Relaxed point defects in Sc2Pt5Al (Pbam)

Each is one defect in a periodic cell, named by the atoms that it adds and removes. Nearby atoms may have rearranged, and its site needn't be the most stable one. Unless it was free, the lattice is the bulk crystal's, which may come from another functional.

One Sc vacancy (Al8Pt40Sc15), relaxed in r2SCAN:
63
Lattice="-5.5878 0 8.1471 0 0 -16.2941 0 -11.11 0" pbc="T T T"
Pt -0.269 -8.272 -14.301
Sc -1.054 -1.526 -12.25
Pt -1.7 -9.942 -12.202
Sc -1.715 -7.163 -12.222
Pt -1.109 -4.378 -12.225
Pt -0.288 -8.26 -10.175
Pt -2.796 -5.562 -10.187
Al -0.006 -5.56 -10.188
Pt -2.504 -2.687 -10.191
Al -2.867 -11.056 -10.125
Pt -3.107 -8.433 -10.146
Pt -1.668 -9.919 -8.147
Sc -1.731 -7.123 -8.147
Pt -4.46 -6.783 -8.147
Pt -1.112 -4.374 -8.147
Sc -3.866 -4.01 -8.147
Sc -1.095 -1.541 -8.147
Pt -3.92 -1.196 -8.147
Al -2.867 -11.056 -6.169
Pt -5.562 -11.074 -6.147
Pt -3.107 -8.433 -6.148
Pt -0.288 -8.26 -6.119
Al -5.583 -5.575 -6.116
Pt -2.796 -5.562 -6.107
Al -0.006 -5.56 -6.106
Pt -5.299 -2.857 -6.116
Pt -2.504 -2.687 -6.103
Pt -1.7 -9.942 -4.092
Sc -4.524 -9.539 -4.089
Sc -1.715 -7.163 -4.073
Pt -4.477 -6.731 -4.072
Pt -1.109 -4.378 -4.069
Sc -3.867 -3.991 -4.077
Pt -3.885 -1.167 -4.081
Sc -1.054 -1.526 -4.044
Al -2.786 -11.094 -2.027
Pt -3.077 -8.424 -2.031
Pt -0.269 -8.272 -1.993
Pt -2.791 -5.559 -2.04
Pt -5.304 -2.855 -2.04
Pt -2.509 -2.697 -2.035
Pt -5.586 0 -2.04
Pt -1.615 -9.907 0
Sc -4.496 -9.571 0
Sc -1.709 -7.119 0
Pt -4.477 -6.74 0
Pt -1.115 -4.37 0
Sc -3.871 -4.002 0
Sc -1.069 -1.539 0
Pt -3.913 -1.192 0
Al -2.786 -11.094 2.027
Pt -3.077 -8.424 2.031
Pt -2.791 -5.559 2.04
Pt -5.304 -2.855 2.04
Pt -2.509 -2.697 2.035
Pt -5.586 0 2.04
Sc -4.524 -9.539 4.089
Pt -4.477 -6.731 4.072
Sc -3.867 -3.991 4.077
Pt -3.885 -1.167 4.081
Pt -5.562 -11.074 6.147
Al -5.583 -5.575 6.116
Pt -5.299 -2.857 6.116

One Pt vacancy (Al8Pt39Sc16), relaxed in r2SCAN:
63
Lattice="-5.5878 0 8.1471 0 0 -16.2941 0 -11.11 0" pbc="T T T"
Pt -0.354 -8.265 -14.257
Al 0 -5.555 -14.257
Sc -0.992 -1.494 -12.288
Pt -1.746 -9.943 -12.208
Sc -1.761 -7.119 -12.203
Pt -1.069 -4.367 -12.239
Pt -0.341 -8.266 -10.202
Pt -2.794 -5.555 -10.184
Al 0 -5.555 -10.198
Pt -2.431 -2.697 -10.236
Al -2.794 0 -10.184
Pt 0 0 -10.191
Pt -3.157 -8.413 -10.132
Pt -1.081 -4.385 -8.156
Sc -3.827 -3.991 -8.165
Sc -1.04 -1.567 -8.156
Pt -3.842 -1.167 -8.16
Pt -1.708 -9.938 -8.148
Sc -4.596 -9.616 -8.08
Sc -1.749 -7.122 -8.149
Pt -4.519 -6.743 -8.129
Pt -3.145 -8.448 -6.11
Pt -0.324 -8.243 -6.11
Pt -2.806 -5.569 -6.11
Al 0 -5.555 -6.11
Pt -5.234 -2.845 -6.11
Pt -2.467 -2.717 -6.11
Al -2.783 -0.047 -6.11
Pt 0 0 -6.11
Pt -1.708 -9.938 -4.073
Sc -4.596 -9.616 -4.141
Sc -1.749 -7.122 -4.072
Pt -4.519 -6.743 -4.092
Pt -1.081 -4.385 -4.064
Sc -3.827 -3.991 -4.056
Sc -1.04 -1.567 -4.065
Pt -3.842 -1.167 -4.061
Pt -3.157 -8.413 -2.089
Pt -5.247 -2.844 -2.055
Pt -0.341 -8.266 -2.019
Pt -2.794 -5.555 -2.037
Al 0 -5.555 -2.022
Pt -2.431 -2.697 -1.985
Al -2.794 0 -2.037
Pt 0 0 -2.03
Pt -1.746 -9.943 -0.013
Sc -4.548 -9.543 -0.009
Sc -1.761 -7.119 -0.018
Pt -4.507 -6.725 -0.009
Pt -1.069 -4.367 0.018
Sc -3.839 -3.988 -0.001
Pt -3.88 -1.172 -0.001
Sc -0.992 -1.494 0.067
Al -2.804 -11.063 2.037
Pt -3.121 -8.393 2.037
Pt -2.782 -5.541 2.037
Pt -5.263 -2.867 2.037
Pt -2.443 -2.662 2.037
Sc -4.548 -9.543 4.082
Pt -4.507 -6.725 4.083
Sc -3.839 -3.988 4.075
Pt -3.88 -1.172 4.074
Pt -5.247 -2.844 6.128

One Al vacancy (Al7Pt40Sc16), relaxed in r2SCAN:
63
Lattice="-5.5878 0 8.1471 0 0 -16.2941 0 -11.11 0" pbc="T T T"
Pt -0.239 -8.29 -14.257
Pt 0 0 -14.257
Sc -1.644 -7.035 -12.316
Pt -1.16 -4.327 -12.259
Pt -1.672 -9.913 -12.226
Sc -1.092 -1.552 -12.212
Pt -3.059 -8.404 -10.217
Pt -0.276 -8.239 -10.211
Pt -2.794 -5.555 -10.184
Al 0 -5.555 -10.232
Pt -2.529 -2.706 -10.151
Al -2.794 0 -10.184
Pt 0 0 -10.185
Pt -1.676 -9.935 -8.154
Sc -4.496 -9.558 -8.155
Sc -1.7 -7.122 -8.169
Pt -1.125 -4.377 -8.167
Pt -4.428 -6.783 -8.109
Sc -3.944 -4.075 -8.052
Sc -1.081 -1.572 -8.149
Pt -3.916 -1.197 -8.142
Pt -3.06 -8.414 -6.11
Pt -0.271 -8.244 -6.11
Pt -2.739 -5.605 -6.11
Al 0 -5.555 -6.11
Pt -5.349 -2.82 -6.11
Pt -2.523 -2.719 -6.11
Al -2.793 -0.007 -6.11
Pt 0 0 -6.11
Sc -3.944 -4.075 -4.168
Pt -1.676 -9.935 -4.067
Sc -4.496 -9.558 -4.065
Sc -1.7 -7.122 -4.052
Pt -4.428 -6.783 -4.112
Pt -1.125 -4.377 -4.053
Sc -1.081 -1.572 -4.072
Pt -3.916 -1.197 -4.079
Pt -5.312 -2.871 -2.064
Pt -2.529 -2.706 -2.07
Pt -3.059 -8.404 -2.004
Pt -0.276 -8.239 -2.009
Pt -2.794 -5.555 -2.037
Al 0 -5.555 -1.988
Al -2.794 0 -2.037
Pt 0 0 -2.035
Pt -1.672 -9.913 0.006
Sc -4.507 -9.538 -0.002
Pt -4.463 -6.733 -0.02
Pt -1.16 -4.327 0.038
Sc -3.888 -3.988 -0.021
Sc -1.092 -1.552 -0.008
Pt -3.912 -1.175 -0.007
Sc -1.644 -7.035 0.095
Al -2.795 -11.103 2.037
Pt -3.064 -8.391 2.037
Pt -2.849 -5.505 2.037
Pt -5.316 -2.866 2.037
Pt -2.528 -2.696 2.037
Sc -4.507 -9.538 4.076
Pt -4.463 -6.733 4.094
Sc -3.888 -3.988 4.095
Pt -3.912 -1.175 4.08
Pt -5.312 -2.871 6.138
